Relaxed surfaces of BiSbNb6 (F4132)

Miller indices refer to the conventional cell with roughly a = 10.6 Å. A slab's termination, or an adsorbate's site, needn't be the most stable one. Unless it was free, the lattice is the bulk crystal's, which may come from another functional.

A (111) slab (8 Bi, 48 Nb and 8 Sb atoms), relaxed in r2SCAN:
64
Lattice="7.5206 0 0 0 13.026 0 0 0 27.061" pbc="T T F"
Nb 0.624 2.764 7.684
Nb 5.909 4.564 7.676
Nb 1.026 5.606 7.675
Bi 3.814 6.706 7.971
Bi 7.479 12.904 8.023
Nb 5.641 2.328 9.007
Nb 2.726 3.681 8.968
Nb 6.777 6.981 9.044
Nb 2.937 0.604 9.054
Nb 1.679 8.802 9.069
Nb 6.549 10.111 9.097
Sb 3.729 10.86 9.606
Sb 0.024 4.313 9.971
Nb 5.563 0.076 10.447
Nb 0.984 1.609 10.402
Nb 4.725 4.874 10.395
Nb 1.863 6.529 10.388
Nb 4.781 8.168 10.439
Nb 0.871 11.3 10.432
Sb 3.758 2.215 11.284
Sb 7.518 8.643 11.357
Nb 2.788 9.25 11.92
Nb 5.644 10.824 11.882
Nb 2.818 12.524 11.886
Nb 6.553 2.627 12.009
Nb 1.949 4.34 12.028
Nb 6.575 6.008 12.02
Bi 3.765 6.562 12.746
Bi 7.511 12.966 12.792
Nb 4.688 0.567 13.511
Nb 1.868 2.128 13.502
Nb 4.716 3.824 13.511
Nb 0.956 7.031 13.55
Nb 0.928 10.288 13.55
Nb 5.629 8.727 13.559
Bi 0.004 4.293 14.315
Bi 3.751 10.915 14.27
Nb 2.815 4.847 15.041
Nb 5.709 6.515 15.033
Nb 6.549 1.605 15.141
Nb 2.793 8.228 15.052
Nb 1.884 0.031 15.179
Nb 6.578 11.357 15.175
Sb 3.758 2.212 15.704
Sb 7.518 8.64 15.777
Nb 1.02 2.687 16.622
Nb 1.802 10.779 16.614
Nb 4.631 12.581 16.629
Nb 5.623 4.326 16.673
Nb 0.965 5.981 16.666
Nb 4.744 9.246 16.659
Sb 3.784 6.542 17.09
Sb 7.489 13.021 17.455
Nb 2.789 0.744 17.965
Nb 5.439 2.053 17.992
Nb 3.017 3.874 18.017
Nb 6.698 10.251 18.007
Nb 6.486 7.174 18.093
Nb 1.881 8.527 18.055
Bi 3.719 10.977 19.038
Bi 0.053 4.149 19.09
Nb 4.786 5.249 19.386
Nb 2.149 6.291 19.385
Nb 4.385 8.091 19.377

A (111) slab (4 Bi, 24 Nb and 4 Sb atoms), relaxed in r2SCAN with the first 12 atoms held:
32
Lattice="7.5206 0 0 -3.7603 6.513 0 0 0 26.2935" pbc="T T F"
Sb 3.76 2.171 11.228
Nb -0.959 2.725 11.964
Nb 1.88 4.32 11.964
Nb -0.921 5.981 11.964
Bi 0 0 12.763
Nb 4.681 0.576 13.531
Nb 1.918 2.171 13.531
Nb 4.681 3.766 13.531
Bi 0 4.342 14.298
Nb 1.88 0.022 15.097
Nb 6.562 1.617 15.097
Nb 2.839 4.874 15.097
Nb 0.648 2.853 7.571
Nb -1.614 4.525 7.571
Nb 0.966 5.648 7.571
Bi 0 0 7.942
Nb 2.949 0.478 8.939
Nb 5.632 2.315 8.939
Nb 2.7 3.72 8.939
Sb 0 4.342 9.872
Nb 5.615 0.004 10.389
Nb 0.956 1.648 10.389
Nb 4.709 4.861 10.389
Sb 3.76 2.171 15.69
Nb 1.062 2.708 16.624
Nb -1.946 4.24 16.624
Nb 0.885 6.079 16.624
Sb 0 0 17.384
Nb 2.773 0.763 17.945
Nb 5.474 2.02 17.945
Nb 3.034 3.73 17.945
Bi 0 4.342 18.937

A (100) slab (4 Bi, 24 Nb and 4 Sb atoms), relaxed in r2SCAN:
32
Lattice="7.5206 0 0 0 7.5206 0 0 0 25.4157" pbc="T T F"
Nb 1.922 5.589 7.644
Bi 7.411 0.13 8.347
Sb 3.864 3.676 8.524
Nb 2.795 0.866 8.923
Nb 1.019 2.951 8.889
Nb 6.665 4.745 8.902
Nb 4.584 6.521 8.91
Nb 5.589 1.857 9.953
Nb 1.891 5.635 10.088
Nb 0.956 0.909 11.309
Nb 2.838 2.797 11.281
Nb 4.679 4.722 11.284
Nb 6.564 6.604 11.302
Sb 3.767 0.003 11.487
Bi 7.505 3.741 11.497
Nb 5.638 1.819 12.654
Nb 1.877 5.702 12.762
Bi 3.745 3.779 13.918
Sb 0.006 7.517 13.929
Nb 2.804 0.916 14.114
Nb 0.918 2.799 14.131
Nb 6.599 4.724 14.135
Nb 4.716 6.611 14.107
Nb 5.651 1.885 15.327
Nb 1.829 5.664 15.462
Nb 0.824 1 16.505
Nb 2.905 2.776 16.514
Nb 4.779 4.57 16.527
Nb 6.556 6.654 16.493
Sb 0.104 3.845 16.892
Bi 3.651 7.391 17.069
Nb 5.683 1.932 17.771

A (311) slab (8 Bi, 48 Nb and 8 Sb atoms), relaxed in r2SCAN with the first 21 atoms held:
64
Lattice="7.5206 0 0 -3.7603 12.4714 0 0 0 27.5748" pbc="T T F"
Bi 0 0 11.799
Nb 2.839 0.856 12.233
Nb -0.921 7.08 12.168
Nb -1.842 10.204 12.2
Bi 3.76 7.936 12.601
Nb 0.959 2.58 12.986
Nb 1.88 5.635 12.986
Nb 0.921 8.815 12.986
Sb 3.76 3.401 13.403
Nb 5.603 1.134 13.804
Nb -0.959 4.246 13.771
Nb 2.801 10.493 13.836
Sb 0 11.338 14.204
Nb 4.681 5.924 14.621
Nb -1.88 9.104 14.621
Nb -2.801 12.159 14.621
Bi 0 6.803 15.006
Nb 2.839 1.411 15.375
Nb 1.918 4.535 15.407
Nb 2.839 7.659 15.439
Bi 0 2.268 15.808
Nb 1.217 0.395 7.643
Sb 3.603 10.266 7.672
Nb -1.13 9.272 7.765
Nb 1.635 8.128 8.226
Nb 0.767 10.899 8.315
Bi 3.921 5.645 8.377
Nb 1.079 4.768 8.503
Nb 6.045 3.471 8.951
Nb 6.551 0.243 9.096
Nb -0.763 6.48 9.099
Bi 3.737 1.249 9.156
Nb 4.758 8.223 9.739
Nb -1.877 11.321 9.657
Nb 0.893 1.999 9.855
Sb -0.002 9.047 10.333
Nb 1.872 6.783 10.484
Nb 2.778 9.915 10.531
Nb 2.808 3.721 10.623
Sb 0.014 4.537 11.108
Nb 5.626 2.356 11.347
Nb 4.728 5.349 11.381
Nb 0.911 11.643 11.351
Nb 0.962 9.391 16.24
Nb 4.666 3.079 16.273
Nb 1.872 12.436 16.272
Sb 3.753 10.198 16.481
Nb -0.984 11.033 16.999
Nb -0.991 4.831 17.059
Nb -1.907 7.954 17.11
Sb 3.745 5.671 17.259
Nb 0.844 0.223 17.719
Nb 1.921 3.405 17.949
Nb 1.01 6.504 17.857
Bi 3.682 1.029 18.491
Nb 6.532 1.941 18.486
Nb 2.996 8.246 18.498
Nb 2.207 11.206 18.616
Nb -2.729 9.975 19.089
Nb 4.603 3.831 19.228
Bi 0.118 9.052 19.245
Nb 5.456 6.567 19.343
Nb 2.646 5.463 19.818
Sb -0.09 4.378 19.861

A (110) slab (6 Bi, 36 Nb and 6 Sb atoms), relaxed in r2SCAN with the first 16 atoms held:
48
Lattice="7.5206 0 0 0 10.6357 0 0 0 25.1397" pbc="T T F"
Nb 6.562 0.027 11.15
Nb 4.719 2.632 11.15
Nb 6.599 5.291 11.188
Nb 4.681 8.004 11.188
Nb 1.88 1.329 12.071
Nb 1.842 3.988 12.109
Nb 1.88 6.647 12.147
Nb 1.918 9.306 12.109
Nb 6.599 2.686 13.03
Nb 4.681 10.609 13.03
Nb 4.719 5.345 13.068
Nb 6.562 7.95 13.068
Bi 0 0 13.989
Bi 3.76 2.659 13.989
Sb 0 5.318 13.989
Sb 3.76 7.977 13.989
Nb 3.023 5.334 7.544
Nb 0.738 7.96 7.544
Nb 0.713 2.673 7.574
Nb 3.048 10.622 7.574
Nb 5.64 1.329 8.512
Nb 5.655 3.975 8.489
Nb 5.64 6.647 8.46
Nb 5.626 9.32 8.489
Nb 0.976 5.284 9.024
Nb 2.785 8.01 9.024
Nb 1.002 0.033 9.066
Nb 2.758 2.626 9.066
Sb 3.736 -0.001 10.288
Sb 0.025 2.66 10.288
Bi 3.735 5.32 10.3
Bi 0.025 7.975 10.3
Nb 1.005 2.692 14.934
Nb 2.74 5.351 14.94
Nb 1.02 7.943 14.94
Nb 2.755 10.603 14.934
Nb 5.64 1.329 15.85
Nb 5.675 4.005 15.818
Nb 5.64 6.647 15.779
Nb 5.606 9.29 15.818
Nb 0.84 0.021 16.832
Nb 2.92 2.638 16.832
Nb 0.757 5.289 16.786
Nb 3.003 8.006 16.786
Sb 3.705 0.006 17.656
Sb 0.055 2.653 17.656
Bi 3.716 5.32 17.787
Bi 0.045 7.974 17.787

A (211) slab (10 Bi, 60 Nb and 10 Sb atoms), relaxed in r2SCAN:
80
Lattice="7.5206 0 0 0 18.4216 0 0 0 24.6152" pbc="T T F"
Nb 6.518 0.738 7.738
Bi 3.672 1.613 7.742
Nb 1.014 5.306 7.745
Bi 3.857 6.239 7.726
Nb 1.053 14.594 7.739
Nb 6.463 9.947 7.751
Sb 3.68 10.859 7.876
Sb 3.832 15.458 7.888
Nb 5.919 4.016 8.018
Nb 1.662 8.679 8.042
Nb 1.664 17.756 8.029
Nb 5.785 13.222 8.057
Nb 0.806 2.269 8.606
Nb 6.734 6.878 8.608
Nb 0.805 11.461 8.599
Nb 6.69 16.068 8.601
Nb 4.751 8.503 9.521
Nb 2.806 13.111 9.518
Nb 2.758 3.863 9.569
Nb 4.728 17.68 9.578
Nb 1.856 6.937 10.029
Nb 5.631 2.355 10.06
Nb 5.645 11.527 10.065
Nb 1.91 16.155 10.101
Bi 7.52 0.001 10.307
Sb 0 4.609 10.267
Sb 7.504 9.215 10.266
Bi 0.02 13.819 10.299
Nb 4.711 5.348 10.604
Nb 2.789 9.966 10.607
Nb 2.858 0.762 10.654
Nb 4.684 14.594 10.652
Nb 1.009 2.362 11.722
Nb 6.552 6.928 11.698
Nb 0.95 11.493 11.764
Nb 6.529 16.131 11.792
Nb 5.52 0.768 12.308
Sb 3.773 3.075 12.294
Nb 1.957 5.337 12.254
Bi 3.748 7.678 12.297
Nb 5.604 9.978 12.308
Bi 3.748 12.278 12.318
Sb 3.773 16.882 12.321
Nb 1.957 14.62 12.362
Nb 6.529 3.825 12.823
Nb 0.95 8.464 12.852
Nb 6.552 13.028 12.918
Nb 1.009 17.595 12.893
Nb 2.858 0.773 13.962
Nb 4.684 5.363 13.964
Nb 2.789 9.99 14.008
Nb 4.711 14.609 14.011
Bi 7.52 1.534 14.308
Bi 0.02 6.138 14.317
Sb 7.504 10.742 14.349
Sb 0 15.348 14.348
Nb 1.91 3.801 14.514
Nb 5.645 8.429 14.55
Nb 1.856 13.02 14.586
Nb 5.631 17.602 14.555
Nb 4.728 2.277 15.037
Nb 2.758 16.094 15.046
Nb 2.806 6.845 15.097
Nb 4.751 11.453 15.094
Nb 6.69 3.889 16.014
Nb 0.805 8.496 16.016
Nb 6.734 13.078 16.007
Nb 0.806 17.688 16.009
Nb 1.664 2.201 16.586
Nb 5.785 6.735 16.558
Nb 1.662 11.278 16.573
Nb 5.919 15.941 16.598
Sb 3.832 4.499 16.727
Sb 3.68 9.098 16.74
Nb 6.518 0.798 16.877
Nb 1.053 5.362 16.876
Nb 6.463 10.01 16.864
Bi 3.857 13.718 16.889
Nb 1.014 14.65 16.87
Bi 3.672 18.344 16.873

A (210) slab (10 Bi, 60 Nb and 10 Sb atoms), relaxed in r2SCAN with the first 30 atoms held:
80
Lattice="10.6357 0 0 -5.3178 11.8911 0 0 0 26.6231" pbc="T T F"
Bi 2.659 1.189 11.528
Sb 7.977 1.189 11.528
Nb -2.686 8.336 12.098
Nb 2.686 8.312 12.146
Nb -0.027 0.571 12.705
Nb 5.345 0.619 12.729
Nb 6.647 3.531 12.729
Nb -1.329 3.555 12.681
Nb 1.329 3.603 12.705
Nb 0.027 6.516 12.705
Nb 5.291 6.564 12.729
Bi 0 9.513 12.717
Sb 5.318 9.513 12.717
Nb 3.988 3.579 12.753
Nb -2.686 10.69 13.336
Nb 2.686 10.714 13.288
Bi -2.659 5.946 13.906
Sb 2.659 5.946 13.906
Nb 2.686 1.177 14.525
Nb 7.95 1.201 14.477
Bi 0 2.378 15.095
Sb 5.318 2.378 15.095
Nb 5.291 5.327 15.083
Nb 0.027 5.375 15.107
Nb -1.329 8.336 15.131
Nb 1.329 8.288 15.107
Nb 3.988 8.312 15.059
Nb 6.647 8.36 15.083
Nb -0.027 11.32 15.107
Nb 5.345 11.273 15.083
Bi 10.568 0.041 7.684
Nb -2.63 10.551 7.683
Sb 5.298 0.038 7.798
Nb 5.331 3.097 8.046
Nb -0.003 3.184 8.062
Nb -1.24 5.929 8.133
Nb 1.222 5.892 8.15
Nb 4.102 5.887 8.125
Nb 6.559 5.926 8.117
Nb -0.174 8.948 8.055
Nb 5.502 8.906 8.057
Nb 2.659 1.121 8.627
Nb 7.893 1.038 8.679
Bi 2.664 8.441 8.95
Sb -2.657 8.244 9.221
Nb 8.01 3.474 9.609
Nb 2.615 3.566 9.576
Nb -0.012 1.804 10.264
Nb 5.332 1.768 10.262
Nb 0 7.702 10.295
Nb 5.321 7.734 10.318
Nb -3.996 10.679 10.284
Nb -1.345 10.69 10.268
Nb 1.335 10.753 10.271
Sb -0.006 4.72 10.441
Nb 3.993 10.724 10.357
Bi 5.319 4.707 10.45
Nb -2.637 5.923 10.897
Nb 2.636 5.988 10.887
Nb 2.697 3.61 15.654
Nb 7.946 3.563 15.693
Sb -2.653 10.724 16.101
Bi 2.668 10.765 16.37
Nb 2.617 5.969 16.78
Nb -2.646 5.93 16.873
Nb 1.367 1.114 17.338
Nb 3.964 1.132 17.317
Nb 6.592 1.286 17.359
Nb 9.353 1.285 17.392
Nb 5.351 3.941 17.447
Nb -0.073 4.01 17.476
Nb -0.221 10.078 17.468
Nb 5.555 10.106 17.462
Sb -0.05 7.112 17.599
Bi 5.317 7.099 17.736
Nb 2.571 8.3 17.706
Nb -2.647 8.554 17.883
Sb 7.959 3.522 18.635
Bi 2.641 3.558 18.702
Nb -2.661 10.927 18.866

A (331) slab (10 Bi, 60 Nb and 10 Sb atoms), relaxed in r2SCAN with the first 29 atoms held:
80
Lattice="7.5206 0 0 3.7603 16.3907 0 0 0 26.98" pbc="T T F"
Sb 7.521 3.451 11.367
Nb 6.599 14.471 11.648
Nb 6.599 6.233 11.697
Nb 9.439 10.352 11.672
Sb 3.76 0.863 11.977
Nb 4.719 3.636 12.27
Nb 1.88 7.773 12.319
Nb 4.681 11.831 12.27
Bi 3.76 14.665 12.587
Nb 6.562 1.1 12.868
Nb 1.842 5.176 12.892
Nb 6.562 9.252 12.917
Bi 7.521 12.077 13.197
Nb 1.88 2.579 13.465
Nb 4.719 6.716 13.515
Nb 8.442 14.911 13.515
Sb 3.76 9.489 13.807
Nb 1.918 0 14.112
Nb 6.599 4.119 14.088
Nb 2.839 12.271 14.137
Sb 7.521 6.901 14.417
Nb 4.681 1.479 14.71
Nb 8.48 9.675 14.71
Nb 5.64 13.811 14.759
Bi 3.76 4.313 15.027
Nb 2.801 7.139 15.308
Nb 5.603 11.215 15.332
Nb 10.322 15.291 15.357
Bi 7.521 1.725 15.637
Bi 3.724 2.662 7.615
Nb 8.192 8.029 7.589
Nb 5.688 12.111 7.817
Nb 3.037 5.531 8.093
Bi 0.032 0.04 8.175
Nb 5.637 9.391 8.176
Nb 10.377 13.511 8.253
Nb 8.426 10.893 8.615
Nb 0.789 2.956 8.68
Nb 5.67 6.916 8.751
Sb 7.586 13.87 8.889
Nb 2.712 8.281 9.107
Nb 3.005 0.289 9.27
Nb 5.622 4.325 9.323
Sb 3.691 11.103 9.525
Nb 8.493 5.734 9.654
Nb 4.727 13.952 9.795
Nb 5.638 1.777 9.898
Bi 7.536 8.611 10.28
Nb 2.74 3.189 10.419
Nb 6.568 11.421 10.381
Nb 9.381 15.564 10.419
Bi 3.737 6.031 10.837
Nb 1.011 0.707 10.994
Nb 9.437 12.938 11
Nb 4.688 8.842 11.054
Nb 5.646 8.605 15.944
Nb 8.511 4.548 15.994
Nb 8.494 12.728 15.995
Sb 7.503 15.504 16.173
Nb 2.88 10.242 16.541
Nb 2.788 1.884 16.594
Nb 5.666 6.03 16.575
Sb 3.798 13.021 16.688
Nb 8.391 7.453 17.076
Nb 5.642 3.42 17.202
Nb 4.749 15.755 17.307
Nb 5.578 0.786 17.692
Bi 7.548 10.272 17.687
Nb 2.934 4.833 17.81
Nb 6.48 13.274 17.835
Bi 3.535 7.839 18.244
Nb 9.411 14.581 18.208
Nb 0.948 2.411 18.332
Nb 4.715 10.895 18.277
Nb 6.317 7.667 18.603
Sb 7.577 5.122 18.742
Nb 9.665 12.08 18.744
Nb 6.835 16.134 18.846
Sb 3.775 2.497 19.278
Nb 4.441 13.71 19.335

A (321) slab (16 Bi, 96 Nb and 16 Sb atoms), relaxed in r2SCAN with the first 48 atoms held:
128
Lattice="13.026 0 0 4.342 16.2463 0 0 0 26.4838" pbc="T T F"
Nb 4.852 3.499 11.306
Nb 8.174 3.499 11.306
Nb 3.766 11.587 11.291
Nb 13.602 11.587 11.291
Nb 8.706 0.302 11.625
Nb 13.026 4.317 11.639
Sb 10.855 2.321 11.654
Sb 8.684 6.382 11.654
Nb 4.32 8.402 11.682
Bi 6.513 10.444 11.654
Nb 8.684 12.51 11.668
Bi 4.342 14.506 11.654
Nb 0.532 1.19 11.988
Nb 3.788 1.155 11.973
Nb 9.238 9.254 12.031
Nb 12.494 9.289 12.045
Nb 11.365 6.98 12.727
Nb 14.687 6.98 12.727
Nb 7.089 15.068 12.713
Nb 10.279 15.068 12.713
Nb 2.193 3.783 13.046
Bi 6.513 1.741 13.075
Sb 4.342 5.802 13.075
Nb 6.513 7.798 13.061
Sb 15.197 9.864 13.075
Nb 10.833 11.883 13.104
Bi 13.026 13.925 13.075
Nb 15.197 15.991 13.089
Nb 10.301 4.636 13.395
Nb 7.045 4.671 13.409
Nb 15.751 12.736 13.452
Nb 5.981 12.771 13.466
Nb 9.26 2.303 14.134
Nb 12.45 2.303 14.134
Nb 4.852 10.462 14.148
Nb 8.174 10.462 14.148
Bi 2.171 1.16 14.496
Nb 4.342 3.226 14.511
Bi 13.026 5.222 14.496
Nb 8.706 7.265 14.468
Sb 10.855 9.284 14.496
Nb 13.026 11.279 14.482
Sb 8.684 13.345 14.496
Nb 4.32 15.364 14.525
Nb 3.788 8.117 14.816
Nb 13.558 8.152 14.83
Nb 8.152 0.006 14.887
Nb 9.238 16.217 14.873
Bi 4.395 16.137 7.106
Nb 1.92 2.119 7.714
Nb 15.131 14.343 7.755
Nb 7.237 14.933 7.905
Nb 10.207 15.162 8.047
Nb 9.235 12.989 8.536
Bi 6.546 3.413 8.627
Nb 3.699 4.299 8.56
Nb 13.865 4.551 8.64
Sb 15.319 11.58 8.624
Nb 12.674 12.856 8.615
Bi 4.376 7.513 8.706
Sb 12.993 15.843 8.777
Nb 4.166 1.385 8.879
Nb 4.31 13.661 8.871
Nb 8.571 5.589 9.007
Nb 13.088 9.852 9.099
Nb 9.385 2.431 9.247
Nb 5.057 10.45 9.209
Nb 12.568 2.425 9.266
Nb 8.046 10.456 9.266
Nb 1.645 0.033 9.793
Nb 11.395 0.045 9.808
Nb 10.198 7.989 9.881
Nb 7.12 8.176 9.961
Bi 13.014 7 10.08
Nb 6.528 13.047 10.098
Nb 6.445 0.844 10.21
Nb 10.702 4.898 10.217
Bi 10.78 11.021 10.182
Nb 15.221 9.109 10.287
Sb 2.177 2.849 10.416
Sb 8.617 15.103 10.367
Nb 14.622 13.93 10.507
Nb 11.363 13.985 10.514
Nb 2.764 5.708 10.561
Nb 6.046 5.814 10.632
Nb 11.333 13.892 15.544
Nb 2.705 5.848 15.588
Nb 5.956 5.819 15.569
Nb 14.654 13.943 15.643
Sb 10.874 0.597 15.817
Bi 8.694 4.591 15.804
Sb 4.343 12.81 15.752
Nb 10.869 6.69 15.906
Nb 15.255 10.78 15.908
Nb 6.508 2.569 16.003
Bi 6.541 8.744 15.997
Nb 6.541 14.731 15.99
Nb 10.253 11.544 16.16
Nb 1.625 3.499 16.321
Nb 11.389 3.466 16.331
Nb 7.015 11.761 16.317
Nb 9.322 9.261 16.893
Nb 3.864 1.191 17.048
Nb 12.215 9.297 16.962
Nb 0.462 1.194 17.056
Sb 4.378 4.093 17.245
Nb 4.475 10.395 17.227
Nb 8.742 14.144 17.213
Nb 13.034 6.095 17.313
Nb 8.803 2.023 17.359
Sb 10.942 16.113 17.378
Bi 12.894 12.186 17.521
Nb 8.163 6.752 17.604
Nb 4.838 6.896 17.586
Bi 15.193 8.258 17.569
Nb 16.722 15.025 17.555
Nb 13.749 15.339 17.716
Nb 15.8 12.63 18.07
Nb 7.051 4.619 18.247
Nb 5.615 12.93 18.242
Nb 10.111 4.684 18.331
Nb 11.007 1.444 18.513
Nb 2.282 5.361 18.485
Nb 5.786 2.205 18.742
Sb 10.783 7.497 18.726
Nb 2.67 2.48 18.864
Sb 12.96 3.603 18.882
Bi 6.531 15.684 18.938
